Relaxed structures from a DFT study of these cases:
- tricarbonyl(trimethylenemethane)ruthenium adsorbed on a full inhibitor layer of 3-hexyne (bound by hexyne → C6H9* + H*; 2.6 per nm²) on bare C54-TiSi2(001)
- the reaction Ru(tmm)(CO)3 → Ru(tmm)(CO)2* + CO* (Ru(tmm)(CO)3 = tricarbonyl(trimethylenemethane)ruthenium) at a full inhibitor layer of 3-hexyne (bound by hexyne → C6H9* + H*; 2.6 per nm²) on bare C54-TiSi2(001)
- tricarbonyl(trimethylenemethane)ruthenium adsorbed on a full inhibitor layer of 3-hexyne (bound by hexyne → C6H9* + H*; 2.6 per nm²), less one molecule per cell, on bare C54-TiSi2(001)
- the reaction Ru(tmm)(CO)3 → Ru(tmm)(CO)2* + CO* (Ru(tmm)(CO)3 = tricarbonyl(trimethylenemethane)ruthenium) at a full inhibitor layer of 3-hexyne (bound by hexyne → C6H9* + H*; 2.6 per nm²), less one molecule per cell, on bare C54-TiSi2(001)

They can include metastable forms and reference structures, such as a clean host or a free molecule. Learned potentials proposed many of the starting structures, and made any amorphous part.

A slab (C31H46O3RuSi64Ti32), relaxed in r2SCAN+rVV10 with the first 48 atoms held:
177
Lattice="12.5473 0 0 -1.763 12.492 0 0 0 27.5" pbc="T T F"
Si 4.962 0.254 6
Ti 2.242 0.781 6
Si 12.07 1.307 6
Si 9.447 1.816 6
Ti 6.727 2.342 6
Si 4.008 2.869 6
Si 1.384 3.377 6
Ti 11.212 3.904 6
Si 8.493 4.43 6
Si 5.869 4.939 6
Ti 3.15 5.465 6
Si 0.43 5.992 6
Si 10.354 6.5 6
Ti 7.634 7.027 6
Si 4.915 7.553 6
Si 2.292 8.062 6
Ti -0.428 8.588 6
Si 9.4 9.115 6
Si 6.776 9.623 6
Ti 4.057 10.15 6
Si 1.338 10.676 6
Si -1.286 11.184 6
Ti 8.542 11.711 6
Si 5.822 12.238 6
Ti 0 0 8.127
Si 9.828 0.527 8.127
Si 7.204 1.035 8.127
Ti 4.485 1.562 8.127
Si 1.765 2.088 8.127
Si 11.689 2.596 8.127
Ti 8.97 3.123 8.127
Si 6.25 3.65 8.127
Si 3.627 4.158 8.127
Ti 0.907 4.684 8.127
Si 10.735 5.211 8.127
Si 8.112 5.719 8.127
Ti 5.392 6.246 8.127
Si 2.673 6.773 8.127
Si 0.049 7.281 8.127
Ti 9.877 7.808 8.127
Si 7.158 8.334 8.127
Si 4.534 8.842 8.127
Ti 1.815 9.369 8.127
Si -0.905 9.896 8.127
Si 9.019 10.404 8.127
Ti 6.299 10.931 8.127
Si 3.58 11.457 8.127
Si 0.956 11.965 8.127
Si 9.922 4.2 10.228
Si 4.437 5.181 10.245
Si 1.824 5.701 10.243
Ti -0.847 6.256 10.215
Ti 3.619 7.794 10.242
Si 10.853 8.827 10.232
Ti 0.016 10.928 10.238
Ti 6.254 0.028 10.325
Si 3.49 0.54 10.256
Si 0.869 1.037 10.324
Ti 10.738 1.578 10.303
Si 8.002 2.114 10.298
Si 5.392 2.61 10.318
Ti 2.666 3.127 10.278
Si 0.004 3.679 10.312
Ti 7.196 4.687 10.344
Si 8.951 6.787 10.297
Si 6.36 7.243 10.305
Si 0.947 8.323 10.267
Ti 8.103 9.34 10.288
Si 5.39 9.874 10.266
Si 2.76 10.356 10.306
Si 9.847 11.474 10.276
Si 7.219 11.957 10.267
Si 10.477 3.15 12.336
Si 3.963 6.357 12.277
Si 11.348 7.628 12.336
Si 0.405 9.585 12.347
Ti 8.428 0.749 12.417
Si 2.98 1.698 12.378
Si 8.062 3.437 12.394
Si -0.348 4.993 12.404
Ti 9.568 5.558 12.398
Si 6.33 5.884 12.423
Ti 1.425 7.035 12.391
Si 8.959 8.132 12.414
Ti 10.421 10.194 12.369
Si 7.724 10.672 12.383
Si 4.934 11.135 12.361
Ti 2.223 11.639 12.432
Si -0.363 12.214 12.353
Si 11.054 0.245 12.456
Si 5.38 1.214 12.493
Ti 0.41 2.342 12.535
Ti 4.72 3.803 12.474
Si 2.18 4.443 12.451
Ti 5.972 8.587 12.456
Si 3.404 9.033 12.454
H 5.625 11.982 13.533
H 3.229 4.059 13.632
H 6.996 9.851 13.559
H 4.95 0.084 13.66
C 7.479 2.284 13.719
C 2.081 8.663 13.731
C 8.397 7.062 13.835
C 1.437 9.98 13.847
C -1.563 11.849 13.848
C 6.036 2.324 13.866
C 6.96 6.914 13.866
C 12.121 0.661 13.985
H 9.155 1.011 14.306
C 0.784 3.301 14.287
H 1.751 6.572 14.34
H 10.32 5.136 14.643
C 10.757 10.685 14.603
H 5.031 7.063 14.712
C 6.041 7.467 14.746
H -0.964 9.987 14.7
C 1.709 10.999 14.739
C 8.414 1.761 14.772
C 5.309 2.984 14.824
C 1.934 7.611 14.789
H 0.998 11.819 14.827
H 4.251 2.752 14.921
H 10.12 7.576 15.029
H 9.131 2.52 15.11
C 9.21 6.975 15.121
H -0.139 8.041 15.216
O 0.915 3.843 15.334
H 2.875 7.428 15.314
H 8.716 10.96 15.272
C 11.734 1.059 15.401
H 11.433 2.108 15.434
H 8.746 4.872 15.432
C 9.617 5.526 15.402
H 3.555 10.231 15.527
H 7.07 0.282 15.611
C 9.655 10.521 15.617
H 6.973 3.985 15.728
H 10.872 0.484 15.758
C 0.788 7.852 15.762
H 7.203 8.965 15.78
H 9.473 9.461 15.787
C 2.731 10.883 15.831
C 5.902 3.856 15.884
H 5.443 4.846 15.881
C 6.339 8.32 15.941
C 7.78 1.036 15.953
H 8.655 7.355 15.982
H 1.203 1.451 16.073
H 3.134 11.861 16.095
H 5.481 8.953 16.177
H -1.063 12.282 16.314
C 0.359 0.823 16.351
H 10.152 5.435 16.351
H 0.643 6.97 16.381
H 0.987 8.709 16.406
H 8.548 0.538 16.548
H 7.249 1.733 16.6
H 9.889 10.966 16.593
H 2.294 10.461 16.744
H 6.527 7.707 16.832
H 5.743 3.437 16.883
C 3.081 5.471 17.161
O 3.885 6.302 17.195
H 0.086 1.053 17.378
C 2.923 2.687 17.443
Ru 1.77 4.175 17.486
O 3.64 1.792 17.565
H -0.697 5.634 17.761
H 11.701 3.164 18.066
C 0.23 5.612 18.322
C 0.073 3.214 18.641
H 0.632 6.572 18.62
C 0.526 4.471 19.116
H 0.355 2.32 19.182
C 1.885 4.446 19.605
H 2.34 5.381 19.913
H 2.221 3.57 20.148

A slab (C25H36O3RuSi64Ti32), relaxed in r2SCAN+rVV10 with the first 48 atoms held:
161
Lattice="12.5473 0 0 -1.763 12.492 0 0 0 27.5" pbc="T T F"
Si 4.962 0.254 6
Ti 2.242 0.781 6
Si 12.07 1.307 6
Si 9.447 1.816 6
Ti 6.727 2.342 6
Si 4.008 2.869 6
Si 1.384 3.377 6
Ti 11.212 3.904 6
Si 8.493 4.43 6
Si 5.869 4.939 6
Ti 3.15 5.465 6
Si 0.43 5.992 6
Si 10.354 6.5 6
Ti 7.634 7.027 6
Si 4.915 7.553 6
Si 2.292 8.062 6
Ti -0.428 8.588 6
Si 9.4 9.115 6
Si 6.776 9.623 6
Ti 4.057 10.15 6
Si 1.338 10.676 6
Si -1.286 11.184 6
Ti 8.542 11.711 6
Si 5.822 12.238 6
Ti 0 0 8.127
Si 9.828 0.527 8.127
Si 7.204 1.035 8.127
Ti 4.485 1.562 8.127
Si 1.765 2.088 8.127
Si 11.689 2.596 8.127
Ti 8.97 3.123 8.127
Si 6.25 3.65 8.127
Si 3.627 4.158 8.127
Ti 0.907 4.684 8.127
Si 10.735 5.211 8.127
Si 8.112 5.719 8.127
Ti 5.392 6.246 8.127
Si 2.673 6.773 8.127
Si 0.049 7.281 8.127
Ti 9.877 7.808 8.127
Si 7.158 8.334 8.127
Si 4.534 8.842 8.127
Ti 1.815 9.369 8.127
Si -0.905 9.896 8.127
Si 9.019 10.404 8.127
Ti 6.299 10.931 8.127
Si 3.58 11.457 8.127
Si 0.956 11.965 8.127
Si 3.556 0.492 10.204
Si 0.891 1.035 10.246
Ti 10.758 1.55 10.243
Si 1.808 5.724 10.23
Ti 3.594 7.801 10.231
Si 10.82 8.883 10.245
Ti 0.031 10.928 10.235
Ti 6.273 0.027 10.292
Si 8.011 2.132 10.322
Si 5.411 2.594 10.333
Ti 2.674 3.118 10.292
Si -0.002 3.639 10.265
Si 9.95 4.14 10.279
Si 4.428 5.209 10.269
Ti -0.847 6.232 10.273
Si 8.962 6.771 10.299
Si 6.356 7.229 10.333
Si 0.91 8.35 10.273
Ti 8.093 9.348 10.319
Si 5.38 9.914 10.327
Si 2.765 10.358 10.311
Si 9.827 11.475 10.277
Si 7.222 11.973 10.287
Ti 7.199 4.677 10.364
Si 3.007 1.562 12.26
Si 3.951 6.428 12.323
Si 11.325 7.742 12.323
Si -0.551 12.283 12.272
Si 11.209 0.276 12.391
Si 5.417 1.186 12.413
Si 10.444 2.894 12.415
Si 2.178 4.533 12.394
Si -0.321 4.778 12.37
Ti 9.661 5.57 12.409
Ti 1.379 7.052 12.37
Si 8.923 8.114 12.42
Si 0.346 9.647 12.414
Ti 10.387 10.216 12.433
Si 7.71 10.727 12.412
Si 4.764 11.229 12.433
Ti 2.131 11.631 12.399
Ti 8.453 0.799 12.451
Ti 0.431 2.277 12.453
Si 8.081 3.497 12.502
Ti 4.643 3.802 12.503
Si 6.281 5.841 12.491
Ti 5.931 8.568 12.487
Si 3.373 8.962 12.462
H 6.877 9.929 13.526
H 5.63 11.988 13.531
H 3.076 4.072 13.672
C 8.441 6.863 13.737
C 1.979 8.662 13.728
C 5.959 2.26 13.835
C 7.413 2.356 13.782
C 6.998 6.871 13.885
C 1.464 10.025 13.86
H 10.287 5.906 14.394
H 1.675 6.605 14.407
H 8.936 0.922 14.459
O 0.789 2.23 14.739
C 5.083 2.835 14.74
O 10.643 10.352 14.73
C 1.883 11.022 14.724
H 4.076 2.421 14.776
C 9.405 6.48 14.833
H 5.176 7.393 14.839
C 1.854 7.641 14.833
C 6.245 7.604 14.785
H 1.287 11.93 14.816
C 8.271 1.766 14.868
H 9.038 2.473 15.212
H 9.931 7.342 15.267
H -0.225 8.032 15.28
H 3.751 10.158 15.314
H 2.807 7.489 15.355
C 0.658 1.396 15.532
H 8.405 4.683 15.47
C 10.92 11.13 15.538
H 7.84 8.757 15.641
H 6.709 0.509 15.656
H 6.427 4.197 15.716
C 2.957 10.776 15.745
C 0.72 7.92 15.817
C 5.435 3.77 15.856
H 4.72 4.597 15.902
C 8.826 5.584 15.92
C 6.816 8.455 15.881
C 7.504 1.152 16.032
H 6.22 9.359 16.028
H 3.396 11.712 16.087
H 0.901 8.841 16.372
H 10.363 1.319 16.474
H 8.033 6.088 16.473
H 0.616 7.099 16.529
H 8.342 11.992 16.471
H 7.053 1.928 16.647
H 9.604 5.285 16.627
H 2.585 10.251 16.634
H 8.151 0.553 16.671
Ru 0.308 0.044 16.808
H 5.403 3.271 16.832
H 6.834 7.927 16.843
C 10.661 0.35 16.85
C 0.329 12.307 17.504
O 1.348 12.217 18.014
C 11.276 0.269 18.139
H 11.841 2.364 18.128
H 9.49 10.592 18.16
C 12.125 1.374 18.463
C 10.028 11.475 18.484
H 0.175 1.327 19.365
H 10.622 11.372 19.383

A slab (C25H36O3RuSi64Ti32), relaxed in r2SCAN+rVV10 with the first 48 atoms held:
161
Lattice="12.5473 0 0 -1.763 12.492 0 0 0 27.5" pbc="T T F"
Si 4.962 0.254 6
Ti 2.242 0.781 6
Si 12.07 1.307 6
Si 9.447 1.816 6
Ti 6.727 2.342 6
Si 4.008 2.869 6
Si 1.384 3.377 6
Ti 11.212 3.904 6
Si 8.493 4.43 6
Si 5.869 4.939 6
Ti 3.15 5.465 6
Si 0.43 5.992 6
Si 10.354 6.5 6
Ti 7.634 7.027 6
Si 4.915 7.553 6
Si 2.292 8.062 6
Ti -0.428 8.588 6
Si 9.4 9.115 6
Si 6.776 9.623 6
Ti 4.057 10.15 6
Si 1.338 10.676 6
Si -1.286 11.184 6
Ti 8.542 11.711 6
Si 5.822 12.238 6
Ti 0 0 8.127
Si 9.828 0.527 8.127
Si 7.204 1.035 8.127
Ti 4.485 1.562 8.127
Si 1.765 2.088 8.127
Si 11.689 2.596 8.127
Ti 8.97 3.123 8.127
Si 6.25 3.65 8.127
Si 3.627 4.158 8.127
Ti 0.907 4.684 8.127
Si 10.735 5.211 8.127
Si 8.112 5.719 8.127
Ti 5.392 6.246 8.127
Si 2.673 6.773 8.127
Si 0.049 7.281 8.127
Ti 9.877 7.808 8.127
Si 7.158 8.334 8.127
Si 4.534 8.842 8.127
Ti 1.815 9.369 8.127
Si -0.905 9.896 8.127
Si 9.019 10.404 8.127
Ti 6.299 10.931 8.127
Si 3.58 11.457 8.127
Si 0.956 11.965 8.127
Si 3.556 0.492 10.202
Si 0.894 1.035 10.247
Ti 10.759 1.556 10.24
Si 1.809 5.73 10.235
Ti 3.605 7.798 10.237
Ti 0.033 10.926 10.241
Ti 6.277 0.022 10.292
Si 8.003 2.129 10.333
Si 5.41 2.598 10.328
Ti 2.671 3.118 10.294
Si 0.001 3.644 10.27
Si 9.953 4.145 10.284
Si 4.438 5.192 10.259
Ti -0.855 6.239 10.272
Si 8.96 6.772 10.302
Si 6.358 7.224 10.325
Si 0.913 8.352 10.283
Si 10.836 8.874 10.264
Ti 8.102 9.35 10.307
Si 5.385 9.898 10.315
Si 2.768 10.352 10.307
Si 9.833 11.476 10.282
Si 7.228 11.973 10.271
Ti 7.215 4.67 10.362
Si 3.02 1.563 12.256
Si 3.968 6.39 12.296
Si -0.556 12.285 12.279
Si 11.184 0.301 12.401
Ti 8.458 0.757 12.431
Si 5.431 1.203 12.391
Si 10.452 2.863 12.435
Si 2.159 4.527 12.4
Si -0.366 4.806 12.374
Ti 9.614 5.54 12.409
Ti 1.385 7.052 12.386
Si 11.338 7.703 12.377
Si 8.946 8.119 12.397
Si 3.38 9 12.448
Si 0.334 9.649 12.438
Ti 10.377 10.225 12.443
Si 7.674 10.7 12.396
Si 4.809 11.217 12.424
Ti 2.143 11.633 12.39
Ti 0.44 2.288 12.452
Si 8.106 3.452 12.514
Ti 4.645 3.81 12.506
Si 6.338 5.833 12.463
Ti 5.937 8.553 12.472
H 6.912 9.881 13.546
H 5.619 12.008 13.56
H 3.069 4.066 13.667
C 2.015 8.674 13.729
C 6.003 2.262 13.829
C 7.443 2.394 13.882
C 6.972 6.903 13.893
C 8.403 7.09 13.858
C 1.485 10.031 13.864
H 1.72 6.621 14.423
O 0.773 2.222 14.731
C 5.066 2.806 14.707
O 10.541 10.377 14.75
C 1.924 11.042 14.705
H 4.095 2.317 14.758
H 5.049 6.993 14.758
C 6.042 7.437 14.777
C 1.929 7.656 14.84
H 1.318 11.943 14.812
H 10.231 7.442 14.92
H 9.192 2.33 15.114
C 9.188 7.204 15.158
H 3.794 10.158 15.237
C 8.105 2.373 15.255
H 2.902 7.497 15.321
H 9.573 5.071 15.378
H -0.121 8.089 15.38
C 0.64 1.395 15.532
H 6.106 4.514 15.513
C 10.822 11.156 15.554
H 7.921 0.241 15.676
H 7.036 9.104 15.739
C 3.051 10.832 15.674
H 7.916 3.301 15.805
C 5.363 3.774 15.816
H 8.832 8.022 15.793
C 0.844 7.948 15.872
H 3.546 11.774 15.911
C 9.148 5.901 15.956
C 6.322 8.312 15.967
C 7.632 1.2 16.114
H 4.455 4.315 16.092
H 6.544 1.2 16.193
H 8.12 5.628 16.204
H 5.401 8.787 16.311
H 1.073 8.858 16.428
H 0.75 7.122 16.579
H 2.725 10.386 16.621
H 10.393 1.463 16.663
H 5.735 3.276 16.722
H 8.273 12.155 16.681
Ru 0.295 0.057 16.823
H 6.724 7.735 16.812
H 9.716 5.988 16.886
C 10.667 0.477 17.015
H 8.041 1.257 17.125
C 0.327 12.24 17.457
O 1.348 12.109 17.951
H 12.04 2.417 18.216
C 11.365 0.356 18.257
H 9.464 10.683 18.268
C 12.29 1.411 18.529
C 10.069 11.532 18.56
H 0.398 1.325 19.387
H 10.714 11.39 19.418

A slab (C25H36O3RuSi64Ti32), relaxed in r2SCAN+rVV10 with the first 48 atoms held:
161
Lattice="12.5473 0 0 -1.763 12.492 0 0 0 27.5" pbc="T T F"
Si 4.962 0.254 6
Ti 2.242 0.781 6
Si 12.07 1.307 6
Si 9.447 1.816 6
Ti 6.727 2.342 6
Si 4.008 2.869 6
Si 1.384 3.377 6
Ti 11.212 3.904 6
Si 8.493 4.43 6
Si 5.869 4.939 6
Ti 3.15 5.465 6
Si 0.43 5.992 6
Si 10.354 6.5 6
Ti 7.634 7.027 6
Si 4.915 7.553 6
Si 2.292 8.062 6
Ti -0.428 8.588 6
Si 9.4 9.115 6
Si 6.776 9.623 6
Ti 4.057 10.15 6
Si 1.338 10.676 6
Si -1.286 11.184 6
Ti 8.542 11.711 6
Si 5.822 12.238 6
Ti 0 0 8.127
Si 9.828 0.527 8.127
Si 7.204 1.035 8.127
Ti 4.485 1.562 8.127
Si 1.765 2.088 8.127
Si 11.689 2.596 8.127
Ti 8.97 3.123 8.127
Si 6.25 3.65 8.127
Si 3.627 4.158 8.127
Ti 0.907 4.684 8.127
Si 10.735 5.211 8.127
Si 8.112 5.719 8.127
Ti 5.392 6.246 8.127
Si 2.673 6.773 8.127
Si 0.049 7.281 8.127
Ti 9.877 7.808 8.127
Si 7.158 8.334 8.127
Si 4.534 8.842 8.127
Ti 1.815 9.369 8.127
Si -0.905 9.896 8.127
Si 9.019 10.404 8.127
Ti 6.299 10.931 8.127
Si 3.58 11.457 8.127
Si 0.956 11.965 8.127
Si 3.55 0.493 10.205
Si 1.814 5.728 10.226
Ti -0.838 6.239 10.241
Ti 3.601 7.803 10.231
Si 10.84 8.846 10.231
Ti 0.028 10.924 10.235
Si 9.846 11.462 10.221
Ti 6.272 0.022 10.288
Si 0.871 1.047 10.271
Ti 10.745 1.566 10.321
Si 8.007 2.126 10.321
Si 5.408 2.589 10.333
Ti 2.673 3.118 10.295
Si 0.004 3.636 10.28
Si 9.951 4.168 10.253
Si 4.431 5.205 10.267
Si 8.958 6.768 10.296
Si 6.357 7.223 10.333
Si 0.917 8.351 10.288
Ti 8.103 9.334 10.321
Si 5.376 9.903 10.323
Si 2.757 10.354 10.321
Si 7.209 11.963 10.278
Ti 7.204 4.665 10.367
Si 11.222 0.104 12.314
Si 2.989 1.566 12.258
Si -0.307 4.86 12.323
Si 3.959 6.425 12.318
Si 11.334 7.71 12.327
Ti 10.358 10.192 12.33
Si -0.554 12.261 12.281
Ti 8.436 0.757 12.424
Si 5.407 1.175 12.409
Si 2.194 4.54 12.389
Ti 9.652 5.556 12.404
Ti 1.388 7.047 12.387
Si 8.942 8.094 12.431
Si 0.297 9.66 12.441
Si 7.653 10.703 12.404
Si 4.743 11.219 12.426
Ti 2.109 11.639 12.402
Si 10.506 3.03 12.48
Si 8.106 3.45 12.501
Ti 4.661 3.798 12.499
Si 6.294 5.837 12.478
Ti 5.919 8.552 12.488
Si 3.37 8.979 12.471
Ti 0.386 2.284 12.578
H 6.885 9.891 13.548
H 5.642 11.965 13.5
H 3.109 4.058 13.652
C 8.442 6.856 13.744
C 5.966 2.234 13.835
C 7.418 2.282 13.768
C 1.999 8.681 13.752
C 6.999 6.855 13.887
C 1.428 10.021 13.885
H 9.016 0.925 14.393
C 11.344 2.575 14.437
H 10.282 5.867 14.364
H 1.698 6.607 14.388
H 10.991 1.589 14.731
C 1.732 11.05 14.749
C 8.27 1.672 14.85
H 4.103 2.416 14.795
C 5.12 2.799 14.767
H 10.683 3.349 14.832
C 9.408 6.443 14.825
H 5.163 7.318 14.828
C 6.231 7.539 14.805
C 1.903 7.634 14.834
H 1.066 11.914 14.771
H 0.883 0.758 14.897
C 0.17 2.843 14.927
H 2.21 2.034 14.99
C 1.16 1.79 15.083
H 8.961 2.388 15.299
H 1.63 4.409 15.33
H 9.953 7.29 15.262
H 2.872 7.452 15.314
H -0.154 8.026 15.38
H 6.864 0.169 15.525
C 0.603 4.102 15.504
H 8.407 4.643 15.452
H -0.112 4.921 15.503
H 3.508 10.224 15.623
H 7.798 8.671 15.743
H 6.518 4.065 15.793
C 7.553 0.899 15.948
C 5.508 3.677 15.913
C 8.842 5.535 15.907
C 0.812 7.882 15.87
C 6.766 8.369 15.931
C 2.723 10.947 15.865
H 4.824 4.527 15.995
H 6.166 9.271 16.073
H 3.186 11.914 16.063
H 8.062 6.036 16.48
H 1.027 8.777 16.453
H 8.279 0.371 16.568
H 6.99 1.574 16.59
H 9.624 5.224 16.602
H 0.732 7.037 16.555
H 2.249 10.627 16.801
H 5.445 3.144 16.867
H 6.738 7.823 16.881
Ru 0.409 2.562 17.038
C 12.42 0.864 17.74
C 2.056 2.869 17.939
C 11.743 3.532 18.124
O 10.36 12.318 18.137
O 3.032 3.069 18.516
O 11.023 4.153 18.777

A slab (C25H36O3RuSi64Ti32), relaxed in r2SCAN+rVV10 with the first 48 atoms held:
161
Lattice="12.5473 0 0 -1.763 12.492 0 0 0 27.5" pbc="T T F"
Si 4.962 0.254 6
Ti 2.242 0.781 6
Si 12.07 1.307 6
Si 9.447 1.816 6
Ti 6.727 2.342 6
Si 4.008 2.869 6
Si 1.384 3.377 6
Ti 11.212 3.904 6
Si 8.493 4.43 6
Si 5.869 4.939 6
Ti 3.15 5.465 6
Si 0.43 5.992 6
Si 10.354 6.5 6
Ti 7.634 7.027 6
Si 4.915 7.553 6
Si 2.292 8.062 6
Ti -0.428 8.588 6
Si 9.4 9.115 6
Si 6.776 9.623 6
Ti 4.057 10.15 6
Si 1.338 10.676 6
Si -1.286 11.184 6
Ti 8.542 11.711 6
Si 5.822 12.238 6
Ti 0 0 8.127
Si 9.828 0.527 8.127
Si 7.204 1.035 8.127
Ti 4.485 1.562 8.127
Si 1.765 2.088 8.127
Si 11.689 2.596 8.127
Ti 8.97 3.123 8.127
Si 6.25 3.65 8.127
Si 3.627 4.158 8.127
Ti 0.907 4.684 8.127
Si 10.735 5.211 8.127
Si 8.112 5.719 8.127
Ti 5.392 6.246 8.127
Si 2.673 6.773 8.127
Si 0.049 7.281 8.127
Ti 9.877 7.808 8.127
Si 7.158 8.334 8.127
Si 4.534 8.842 8.127
Ti 1.815 9.369 8.127
Si -0.905 9.896 8.127
Si 9.019 10.404 8.127
Ti 6.299 10.931 8.127
Si 3.58 11.457 8.127
Si 0.956 11.965 8.127
Si 3.527 0.545 10.23
Si 9.981 4.22 10.243
Si 4.444 5.193 10.245
Si 1.828 5.723 10.241
Ti -0.84 6.258 10.243
Ti 3.616 7.798 10.249
Ti 0.033 10.929 10.228
Si 7.215 11.912 10.248
Ti 6.269 0.017 10.283
Si 0.815 1.104 10.268
Si 7.996 2.092 10.295
Si 5.427 2.597 10.335
Ti 2.676 3.137 10.277
Si 8.978 6.773 10.325
Si 6.372 7.22 10.286
Si 0.944 8.325 10.276
Si 10.846 8.842 10.259
Ti 8.089 9.319 10.263
Si 5.381 9.886 10.283
Si 2.75 10.361 10.296
Si 9.845 11.481 10.252
Ti 10.693 1.649 10.397
Si -0.053 3.661 10.351
Ti 7.23 4.643 10.369
Si -0.329 12.383 12.184
Si 3.08 1.698 12.335
Si 3.974 6.364 12.284
Si 0.386 9.555 12.332
Si 11.01 0.218 12.37
Ti 8.408 0.612 12.39
Si 8.522 3.27 12.357
Si 2.196 4.498 12.421
Si -0.284 4.992 12.388
Si 6.347 5.863 12.405
Ti 1.429 7.06 12.418
Si 11.361 7.625 12.394
Si 8.983 8.216 12.42
Ti 5.93 8.526 12.391
Si 7.734 10.596 12.383
Si 4.744 11.171 12.383
Ti 2.159 11.646 12.371
Si 5.441 1.192 12.452
Ti 4.706 3.816 12.479
Ti 9.584 5.601 12.517
Si 3.422 9.063 12.476
Ti 10.438 10.337 12.468
Ti 0.409 2.222 12.602
C 10.749 12.242 13.333
Si 10.838 3.4 13.357
H 6.895 9.824 13.497
H 5.656 11.822 13.485
C 7.628 2.196 13.644
C 6.175 2.325 13.75
H 3.107 4.033 13.664
C 6.947 6.951 13.81
C 8.382 7.095 13.758
C 2.145 8.71 13.783
C 1.453 9.995 13.829
O 10.735 11.192 14.226
H 9.078 0.679 14.273
H 1.616 6.692 14.419
H 9.995 5.872 14.558
H 0.73 11.801 14.635
C 8.393 1.496 14.727
C 5.496 3.054 14.7
H 5.063 7.143 14.75
C 6.092 7.495 14.747
C 1.529 11.066 14.685
H 4.431 2.848 14.831
C 2.037 7.664 14.847
C 9.222 6.634 14.913
H 1.145 0.646 14.985
H 9.19 2.115 15.146
H 10.597 8.311 15.07
H 3.014 7.317 15.199
H 6.766 0.246 15.441
H 11.281 0.069 15.522
H 7.182 4.115 15.489
Ru 11.921 2.916 15.611
C 0.649 4.286 15.635
H 8.589 6.044 15.579
C 1.08 1.42 15.73
C 6.135 3.925 15.732
C 10.027 7.649 15.722
H 0.201 8.471 15.664
H 7.405 8.911 15.684
C 7.603 0.82 15.839
H 5.62 4.885 15.81
H 3.283 10.489 15.786
O 1.569 4.933 15.9
C 6.515 8.324 15.917
C 2.442 11.184 15.865
H 2.838 12.2 15.941
H 2.017 1.883 16.023
C 1.135 8.036 16.017
H 5.717 9.009 16.214
C 11.325 0.828 16.292
C 10.426 3.794 16.329
H 9.36 8.27 16.32
H 8.249 0.139 16.396
H 10.719 7.141 16.396
H 7.211 1.561 16.535
H 0.908 7.161 16.623
H 1.629 8.771 16.65
C 0.055 1.296 16.728
H 6.096 3.465 16.726
H 6.746 7.701 16.79
H 1.912 10.981 16.802
O 9.549 4.259 16.918
H 10.52 0.837 17.018
C 0.023 2.358 17.676
H 0.949 2.834 17.973
H 11.759 2.4 18.393
